Relaxed structures: Fm-3m CaF2(110) on Cmc21 SrBi2Ta2O9(100)

3 cells of CaF2(110) on 2 of SrBi2Ta2O9(100), with [001] along [001]; the film is strained by +1.7% and −3.9% in the plane and +1.6% along its normal. The learned potential PET-MAD placed the film on the substrate, for up to three pairs of terminations. DFT then relaxed up to 6 Å on each side of the interface, with the rest of the substrate held and the rest of the film rigid, and the same atoms of each slab alone.

The strained slab of Fm-3m CaF2(110) alone (30 Ca and 60 F atoms), relaxed in r2SCAN+rVV10:
90
Lattice="5.518 0 0 0 11.0662 0 0 0 30.72" pbc="T T F"
F 1.573 2.523 6.583
F 4.434 2.523 6.582
F 1.573 6.212 6.583
F 4.434 6.212 6.582
F 1.573 9.901 6.583
F 4.434 9.901 6.582
Ca 0.244 0.679 6.769
Ca 0.244 4.368 6.769
Ca 0.244 8.056 6.769
Ca 3.003 2.524 8.461
Ca 3.003 6.213 8.461
Ca 3.003 9.901 8.461
F 1.609 0.679 8.571
F 4.397 0.679 8.571
F 1.609 4.368 8.571
F 4.397 4.368 8.571
F 1.609 8.057 8.571
F 4.397 8.057 8.571
Ca 0.244 0.681 10.518
F 1.648 2.525 10.482
F 4.357 2.525 10.482
Ca 0.244 4.369 10.518
F 1.648 6.213 10.482
F 4.357 6.213 10.482
Ca 0.244 8.058 10.518
F 1.648 9.902 10.482
F 4.357 9.902 10.482
F 1.599 0.681 12.435
F 4.406 0.681 12.435
Ca 3.003 2.526 12.435
F 1.599 4.37 12.435
F 4.406 4.37 12.435
Ca 3.003 6.215 12.435
F 1.599 8.059 12.435
F 4.406 8.059 12.435
Ca 3.003 9.904 12.435
Ca 0.244 0.682 14.385
F 1.647 2.526 14.384
F 4.358 2.525 14.384
Ca 0.244 4.37 14.385
F 1.647 6.214 14.384
F 4.358 6.214 14.384
Ca 0.244 8.059 14.385
F 1.647 9.903 14.384
F 4.358 9.903 14.384
F 1.599 0.681 16.334
F 4.406 0.681 16.333
Ca 3.003 2.526 16.334
F 1.599 4.37 16.334
F 4.406 4.37 16.333
Ca 3.003 6.215 16.334
F 1.599 8.059 16.334
F 4.406 8.059 16.333
Ca 3.003 9.904 16.334
Ca 0.244 0.682 18.283
F 1.647 2.526 18.282
F 4.358 2.525 18.283
Ca 0.244 4.37 18.283
F 1.647 6.214 18.282
F 4.358 6.214 18.283
Ca 0.244 8.059 18.283
F 1.647 9.903 18.282
F 4.358 9.903 18.283
F 1.598 0.68 20.241
F 4.408 0.68 20.24
Ca 3.003 2.525 20.207
F 1.598 4.369 20.241
F 4.408 4.369 20.24
Ca 3.003 6.213 20.207
F 1.598 8.058 20.241
F 4.408 8.058 20.24
Ca 3.003 9.902 20.207
F 1.638 2.523 22.158
F 4.365 2.524 22.157
F 1.638 6.212 22.158
F 4.365 6.213 22.157
F 1.638 9.901 22.158
F 4.365 9.902 22.157
Ca 0.243 0.68 22.273
Ca 0.243 4.369 22.273
Ca 0.243 8.057 22.273
Ca 3.002 2.524 23.952
Ca 3.002 6.212 23.952
Ca 3.002 9.901 23.952
F 1.679 0.678 24.16
F 4.326 0.679 24.156
F 1.679 4.367 24.16
F 4.326 4.368 24.156
F 1.679 8.056 24.16
F 4.326 8.057 24.156
